Relaxed structures from a DFT study of O on C's site at the 90° Shockley partial in C (Fd-3m)

They can include metastable forms and reference structures, such as a clean host or a free molecule. Learned potentials proposed many of the starting structures, and made any amorphous part.

Carriers that the clean core traps (C576, charge +2), relaxed in r2SCAN:
576
Lattice="12.3639 -12.4029 0.0097 13.8274 12.4029 -0.0127 0 0 10.0687" pbc="T T T"
C 12.917 -10.567 0.016
C 14.333 -10.039 0.017
C 9.905 -8.523 0.012
C 14.273 -8.491 0.012
C 11.358 -7.995 0.012
C 15.699 -7.962 0.009
C 6.918 -6.463 0.012
C 11.336 -6.439 0.009
C 15.686 -6.433 0.007
C 8.392 -5.929 0.004
C 12.795 -5.927 0.009
C 12.818 -4.377 0.008
C 17.146 -4.408 0.006
C 14.283 -3.874 0.006
C 18.593 -3.924 0.018
C 5.403 -3.85 0.004
C 9.895 -3.844 0.006
C 18.631 -2.395 0.026
C 22.824 -2.419 -0.001
C 9.961 -2.287 0.008
C 14.356 -2.326 0.004
C 2.362 -1.816 0.015
C 11.478 -1.791 0.007
C 2.193 -0.246 0.032
C 11.633 -0.243 0.017
C 0.704 0.263 0.016
C 4.98 0.315 0.048
C 13.118 0.258 0.004
C 13.259 1.807 0.005
C 22.363 1.762 0.006
C 4.832 1.892 0.007
C 9 1.929 0.018
C 19.256 2.229 0.034
C 14.747 2.311 0.002
C 23.803 2.328 0.004
C 10.433 2.375 0.007
C 19.266 3.815 0.015
C 10.489 3.902 0.005
C 14.821 3.86 0.002
C 20.753 4.349 0.006
C 11.936 4.393 0.003
C 16.304 4.363 0.003
C 7.638 5.948 -0.002
C 11.958 5.928 0.002
C 16.321 5.923 0.002
C 9.081 6.436 0.011
C 13.403 6.438 0.001
C 17.79 6.441 0.004
C 9.075 7.947 0.023
C 13.384 7.984 -0.002
C 17.769 8.01 -0.002
C 10.502 8.462 -0.003
C 14.823 8.504 -0.002
C 14.756 10.054 -0.003
C 11.855 10.542 -0.011
C 20.073 -1.934 0.114
C 8.778 0.446 0.174
C 20.403 -0.453 0.409
C 7.274 0.457 0.844
C 21.895 -0.446 1.087
C 6.946 1.944 1.14
C 7.662 -3.815 1.234
C 7.675 -2.233 1.204
C 9.264 -1.742 1.25
C 18.099 -0.318 1.231
C 15.297 0.24 1.24
C 24.737 0.244 1.248
C 8.329 2.474 1.249
C 5.481 4.458 1.231
C 10.742 -10.586 1.27
C 12.171 -10.053 1.273
C 12.102 -8.503 1.27
C 16.423 -8.469 1.262
C 9.144 -8.028 1.27
C 13.541 -7.984 1.27
C 9.126 -6.45 1.265
C 13.522 -6.438 1.267
C 17.841 -6.438 1.255
C 19.285 -5.955 1.265
C 6.179 -5.94 1.27
C 10.6 -5.928 1.268
C 14.968 -5.926 1.266
C 19.29 -4.455 1.276
C 10.617 -4.365 1.267
C 14.991 -4.388 1.265
C 6.17 -4.348 1.26
C 20.722 -3.968 1.312
C 12.101 -3.862 1.267
C 16.443 -3.893 1.264
C 20.717 -2.47 1.349
C 16.505 -2.353 1.261
C 3.13 -2.321 1.275
C 12.172 -2.312 1.268
C 17.955 -1.88 1.268
C 22.116 -1.943 1.259
C 4.591 -1.763 1.283
C 13.662 -1.809 1.263
C 13.802 -0.261 1.255
C 4.434 -0.2 1.343
C 9.518 -0.19 1.312
C 2.89 0.291 1.305
C 10.976 0.28 1.284
C 19.902 1.698 1.334
C 11.106 1.832 1.269
C 15.452 1.786 1.254
C 2.709 1.856 1.269
C 21.531 2.219 1.27
C 12.569 2.327 1.265
C 16.979 2.276 1.255
C 4.1 2.402 1.26
C 17.033 3.836 1.26
C 21.49 3.818 1.262
C 12.641 3.873 1.262
C 8.348 3.96 1.258
C 18.528 4.338 1.274
C 9.787 4.424 1.263
C 14.106 4.377 1.261
C 9.801 5.937 1.267
C 14.128 5.926 1.26
C 18.534 5.924 1.264
C 11.239 6.439 1.262
C 15.588 6.439 1.26
C 11.225 7.968 1.26
C 15.567 7.996 1.258
C 12.651 8.491 1.257
C 17.022 8.526 1.259
C 12.589 10.035 1.251
C 14.003 10.565 1.254
C 13.85 12.139 1.253
C 19.551 0.157 1.468
C 7.372 -0.159 2.317
C 22.489 0.198 2.442
C 6.206 2.469 2.436
C 12.92 -10.567 2.531
C 14.335 -10.037 2.534
C 9.901 -8.527 2.527
C 14.273 -8.493 2.528
C 11.356 -7.997 2.527
C 15.699 -7.969 2.525
C 6.917 -6.465 2.528
C 11.335 -6.441 2.526
C 15.685 -6.44 2.523
C 8.39 -5.926 2.521
C 12.795 -5.928 2.526
C 17.122 -5.938 2.518
C 12.818 -4.378 2.524
C 17.136 -4.426 2.523
C 8.395 -4.34 2.511
C 18.576 -3.961 2.527
C 14.283 -3.874 2.523
C 5.434 -3.82 2.524
C 9.89 -3.838 2.526
C 18.595 -2.475 2.536
C 22.824 -2.403 2.526
C 9.944 -2.278 2.53
C 14.354 -2.328 2.52
C 5.392 -2.22 2.515
C 2.354 -1.818 2.528
C 11.471 -1.788 2.532
C 15.818 -1.834 2.517
C 7.021 -1.7 2.451
C 15.948 -0.282 2.501
C 24.034 -0.292 2.481
C 2.187 -0.246 2.538
C 11.626 -0.242 2.546
C 17.405 0.188 2.473
C 0.709 0.263 2.522
C 13.122 0.259 2.53
C 17.659 1.74 2.535
C 13.262 1.808 2.522
C 22.332 1.761 2.503
C 4.807 1.941 2.526
C 8.968 1.878 2.517
C 14.751 2.31 2.518
C 23.793 2.319 2.511
C 10.418 2.352 2.525
C 10.481 3.892 2.521
C 14.822 3.86 2.518
C 6.202 3.966 2.473
C 20.753 4.346 2.526
C 11.932 4.387 2.521
C 16.306 4.363 2.519
C 7.633 4.454 2.509
C 11.955 5.924 2.519
C 16.324 5.926 2.517
C 7.639 5.954 2.52
C 9.083 6.437 2.53
C 13.402 6.436 2.518
C 17.797 6.448 2.52
C 9.078 7.943 2.544
C 13.383 7.982 2.515
C 17.78 8.026 2.515
C 10.501 8.468 2.524
C 14.821 8.502 2.515
C 14.752 10.052 2.512
C 11.85 10.546 2.506
C 19.977 -1.945 2.646
C 8.824 0.316 2.554
C 19.248 2.232 2.582
C 19.261 3.814 2.551
C 5.028 0.444 2.698
C 19.649 -0.458 2.942
C 6.521 0.452 3.377
C 18.145 -0.447 3.611
C 21.943 -0.317 3.738
C 6.85 1.932 3.671
C 10.734 -10.588 3.783
C 12.168 -10.056 3.788
C 12.1 -8.505 3.787
C 16.421 -8.464 3.788
C 9.154 -8.012 3.787
C 13.539 -7.985 3.787
C 9.133 -6.443 3.781
C 13.52 -6.44 3.785
C 17.842 -6.438 3.775
C 6.178 -5.942 3.786
C 10.602 -5.924 3.784
C 14.966 -5.929 3.783
C 19.285 -5.949 3.787
C 6.17 -4.351 3.779
C 10.62 -4.364 3.782
C 14.987 -4.395 3.782
C 19.291 -4.445 3.796
C 20.726 -3.957 3.818
C 12.103 -3.862 3.783
C 16.434 -3.904 3.78
C 7.658 -3.817 3.77
C 16.49 -2.376 3.778
C 3.12 -2.329 3.781
C 12.177 -2.313 3.784
C 7.667 -2.23 3.752
C 17.923 -1.93 3.768
C 22.091 -1.894 3.778
C 4.56 -1.764 3.779
C 13.665 -1.809 3.78
C 9.226 -1.742 3.809
C 13.806 -0.26 3.782
C 4.286 -0.192 3.841
C 15.291 0.241 3.769
C 24.731 0.245 3.753
C 2.84 0.285 3.808
C 10.926 0.287 3.818
C 11.097 1.832 3.788
C 15.446 1.79 3.778
C 2.704 1.86 3.787
C 12.567 2.325 3.781
C 16.962 2.286 3.778
C 21.58 2.29 3.791
C 4.1 2.417 3.787
C 8.293 2.393 3.759
C 17.028 3.843 3.78
C 21.521 3.848 3.781
C 8.331 3.923 3.768
C 12.64 3.872 3.779
C 18.523 4.347 3.792
C 9.778 4.406 3.779
C 14.106 4.376 3.777
C 5.484 4.455 3.752
C 9.795 5.927 3.784
C 14.128 5.925 3.776
C 18.532 5.927 3.781
C 11.237 6.432 3.778
C 15.588 6.437 3.776
C 11.224 7.961 3.776
C 15.566 7.993 3.773
C 12.651 8.49 3.773
C 17.018 8.521 3.773
C 12.59 10.037 3.768
C 14.006 10.566 3.769
C 13.855 12.139 3.759
C 20.716 -2.451 3.851
C 9.373 -0.195 3.858
C 20.125 1.724 3.857
C 20.495 0.177 3.989
C 6.428 -0.178 4.831
C 9.905 -8.523 5.046
C 14.273 -8.491 5.046
C 11.358 -7.995 5.046
C 15.699 -7.962 5.043
C 6.918 -6.463 5.046
C 11.336 -6.439 5.043
C 15.686 -6.433 5.042
C 8.392 -5.929 5.038
C 12.795 -5.927 5.044
C 17.128 -5.929 5.036
C 12.818 -4.377 5.042
C 17.146 -4.408 5.041
C 8.4 -4.349 5.027
C 14.283 -3.874 5.041
C 5.403 -3.85 5.038
C 9.895 -3.844 5.04
C 22.824 -2.419 5.033
C 5.343 -2.292 5.028
C 9.961 -2.287 5.042
C 14.356 -2.326 5.038
C 2.362 -1.816 5.05
C 11.478 -1.791 5.041
C 15.827 -1.834 5.032
C 6.799 -1.726 4.963
C 15.997 -0.288 5.001
C 24.083 -0.286 5.012
C 17.551 0.193 4.962
C 22.638 0.19 4.979
C 13.118 0.258 5.038
C 17.698 1.741 5.011
C 13.259 1.807 5.039
C 22.363 1.762 5.041
C 4.832 1.892 5.042
C 14.747 2.311 5.036
C 23.803 2.328 5.039
C 6.208 2.449 4.968
C 10.433 2.375 5.041
C 19.266 3.815 5.05
C 10.489 3.902 5.039
C 14.821 3.86 5.036
C 6.197 3.956 5.002
C 20.753 4.349 5.04
C 7.632 4.444 5.024
C 11.936 4.393 5.038
C 16.304 4.363 5.037
C 7.638 5.948 5.032
C 11.958 5.928 5.037
C 16.321 5.923 5.036
C 9.081 6.436 5.045
C 13.403 6.438 5.035
C 17.79 6.441 5.038
C 13.384 7.984 5.033
C 17.769 8.01 5.033
C 10.502 8.462 5.031
C 14.823 8.504 5.033
C 14.756 10.054 5.032
C 11.855 10.542 5.023
C 12.917 -10.567 5.05
C 14.333 -10.039 5.052
C 18.593 -3.924 5.052
C 18.631 -2.395 5.06
C 20.073 -1.934 5.148
C 2.193 -0.246 5.066
C 11.632 -0.243 5.051
C 0.704 0.263 5.05
C 4.98 0.315 5.082
C 9 1.929 5.052
C 19.256 2.229 5.068
C 9.075 7.947 5.058
C 8.778 0.446 5.208
C 20.403 -0.453 5.443
C 7.274 0.457 5.878
C 21.895 -0.446 6.122
C 7.675 -2.233 6.238
C 6.946 1.944 6.174
C 10.742 -10.586 6.304
C 12.171 -10.053 6.307
C 12.102 -8.503 6.304
C 16.423 -8.469 6.296
C 9.144 -8.028 6.305
C 13.541 -7.984 6.304
C 9.126 -6.45 6.3
C 13.522 -6.438 6.301
C 17.841 -6.438 6.289
C 19.285 -5.955 6.3
C 6.179 -5.94 6.305
C 10.599 -5.928 6.302
C 14.968 -5.926 6.3
C 19.29 -4.455 6.31
C 10.617 -4.365 6.301
C 14.991 -4.388 6.299
C 6.17 -4.348 6.294
C 20.722 -3.968 6.347
C 12.101 -3.862 6.302
C 16.443 -3.893 6.298
C 7.662 -3.815 6.269
C 16.505 -2.353 6.295
C 3.13 -2.321 6.309
C 12.172 -2.312 6.302
C 17.955 -1.88 6.303
C 22.116 -1.943 6.294
C 4.591 -1.763 6.317
C 13.662 -1.809 6.297
C 9.264 -1.742 6.284
C 13.802 -0.261 6.289
C 18.099 -0.318 6.266
C 9.518 -0.19 6.346
C 15.297 0.24 6.274
C 24.737 0.244 6.282
C 2.89 0.291 6.339
C 10.976 0.28 6.318
C 11.106 1.832 6.303
C 15.452 1.786 6.288
C 2.709 1.856 6.303
C 21.531 2.219 6.305
C 12.569 2.327 6.3
C 16.979 2.276 6.289
C 4.1 2.402 6.294
C 8.329 2.474 6.283
C 17.033 3.836 6.294
C 21.49 3.818 6.296
C 12.641 3.873 6.297
C 8.348 3.96 6.293
C 18.528 4.338 6.308
C 9.787 4.424 6.297
C 14.106 4.377 6.295
C 5.481 4.458 6.266
C 9.801 5.937 6.302
C 14.128 5.926 6.294
C 18.534 5.924 6.298
C 11.239 6.439 6.296
C 15.588 6.439 6.294
C 11.225 7.968 6.295
C 15.567 7.996 6.292
C 12.651 8.491 6.291
C 17.022 8.526 6.293
C 12.589 10.035 6.285
C 14.003 10.565 6.288
C 13.851 12.139 6.288
C 20.717 -2.47 6.384
C 4.434 -0.2 6.378
C 19.902 1.698 6.368
C 19.551 0.157 6.503
C 7.372 -0.159 7.351
C 8.395 -4.34 7.546
C 5.392 -2.22 7.549
C 7.021 -1.7 7.486
C 15.948 -0.282 7.536
C 24.034 -0.292 7.515
C 17.405 0.188 7.508
C 22.489 0.198 7.476
C 22.332 1.761 7.537
C 23.793 2.319 7.545
C 6.206 2.469 7.47
C 6.202 3.966 7.507
C 7.633 4.454 7.544
C 13.383 7.982 7.55
C 17.78 8.026 7.549
C 14.821 8.502 7.55
C 14.752 10.052 7.547
C 11.85 10.546 7.541
C 12.92 -10.567 7.566
C 14.335 -10.037 7.569
C 9.901 -8.527 7.561
C 14.273 -8.493 7.563
C 11.356 -7.997 7.562
C 15.699 -7.969 7.559
C 6.917 -6.465 7.562
C 11.335 -6.441 7.56
C 15.685 -6.44 7.558
C 8.39 -5.926 7.556
C 12.795 -5.928 7.56
C 17.122 -5.938 7.552
C 12.818 -4.378 7.559
C 17.136 -4.426 7.557
C 18.576 -3.961 7.562
C 14.283 -3.874 7.557
C 5.434 -3.82 7.558
C 9.89 -3.838 7.56
C 18.595 -2.475 7.571
C 22.824 -2.403 7.56
C 9.945 -2.278 7.564
C 14.354 -2.328 7.554
C 2.354 -1.818 7.563
C 11.471 -1.788 7.566
C 15.818 -1.834 7.551
C 2.187 -0.246 7.572
C 11.626 -0.242 7.58
C 0.709 0.263 7.557
C 8.824 0.316 7.589
C 13.122 0.259 7.565
C 17.659 1.74 7.57
C 13.262 1.808 7.557
C 4.807 1.941 7.56
C 8.968 1.878 7.551
C 19.248 2.232 7.616
C 14.751 2.31 7.552
C 10.418 2.352 7.559
C 19.261 3.814 7.585
C 10.481 3.892 7.556
C 14.822 3.86 7.552
C 20.753 4.346 7.56
C 11.932 4.387 7.555
C 16.306 4.363 7.553
C 11.955 5.924 7.554
C 16.324 5.926 7.551
C 7.639 5.954 7.554
C 9.083 6.437 7.565
C 13.402 6.436 7.552
C 17.797 6.448 7.554
C 9.078 7.943 7.578
C 10.501 8.468 7.558
C 19.977 -1.945 7.68
C 5.028 0.444 7.732
C 19.649 -0.458 7.976
C 6.521 0.452 8.411
C 18.145 -0.447 8.646
C 6.85 1.932 8.706
C 10.734 -10.588 8.817
C 12.168 -10.056 8.822
C 12.1 -8.505 8.821
C 16.421 -8.464 8.823
C 9.154 -8.012 8.821
C 13.539 -7.985 8.821
C 9.133 -6.443 8.816
C 13.52 -6.44 8.819
C 17.842 -6.438 8.809
C 6.178 -5.942 8.821
C 10.602 -5.924 8.818
C 14.966 -5.929 8.817
C 19.285 -5.949 8.822
C 6.17 -4.351 8.814
C 10.62 -4.364 8.817
C 14.987 -4.395 8.816
C 19.291 -4.445 8.83
C 12.103 -3.862 8.817
C 16.434 -3.904 8.815
C 7.658 -3.817 8.804
C 16.49 -2.377 8.813
C 3.12 -2.329 8.815
C 12.177 -2.313 8.818
C 7.667 -2.23 8.786
C 17.923 -1.93 8.802
C 22.091 -1.894 8.812
C 4.56 -1.764 8.813
C 13.665 -1.809 8.815
C 9.226 -1.742 8.843
C 13.806 -0.26 8.816
C 21.943 -0.317 8.772
C 15.291 0.241 8.803
C 24.731 0.244 8.788
C 2.84 0.285 8.842
C 11.097 1.832 8.822
C 15.446 1.79 8.813
C 2.704 1.86 8.821
C 12.567 2.325 8.815
C 16.962 2.286 8.812
C 21.58 2.29 8.826
C 4.1 2.417 8.821
C 8.293 2.393 8.794
C 17.028 3.843 8.814
C 21.521 3.848 8.816
C 8.331 3.923 8.802
C 12.64 3.872 8.813
C 18.523 4.347 8.826
C 9.778 4.406 8.813
C 14.106 4.376 8.812
C 5.484 4.455 8.787
C 9.795 5.927 8.818
C 14.128 5.925 8.81
C 18.532 5.927 8.816
C 11.237 6.432 8.812
C 15.588 6.437 8.811
C 11.225 7.961 8.811
C 15.566 7.993 8.807
C 12.651 8.49 8.808
C 17.018 8.521 8.807
C 12.59 10.037 8.802
C 14.006 10.566 8.804
C 13.855 12.139 8.794
C 20.726 -3.957 8.852
C 20.716 -2.451 8.886
C 4.286 -0.192 8.875
C 9.373 -0.195 8.892
C 10.926 0.287 8.853
C 20.125 1.724 8.891
C 20.495 0.177 9.023
C 6.428 -0.178 9.865
C 6.799 -1.726 9.997
C 15.997 -0.288 10.036
C 24.083 -0.286 10.046
C 17.551 0.193 9.996
C 22.638 0.19 10.013
C 17.698 1.741 10.045
C 6.208 2.449 10.003
C 6.197 3.956 10.036
C 17.128 -5.929 10.07
C 8.4 -4.349 10.062
C 5.343 -2.292 10.062
C 15.827 -1.834 10.066
C 7.632 4.444 10.058
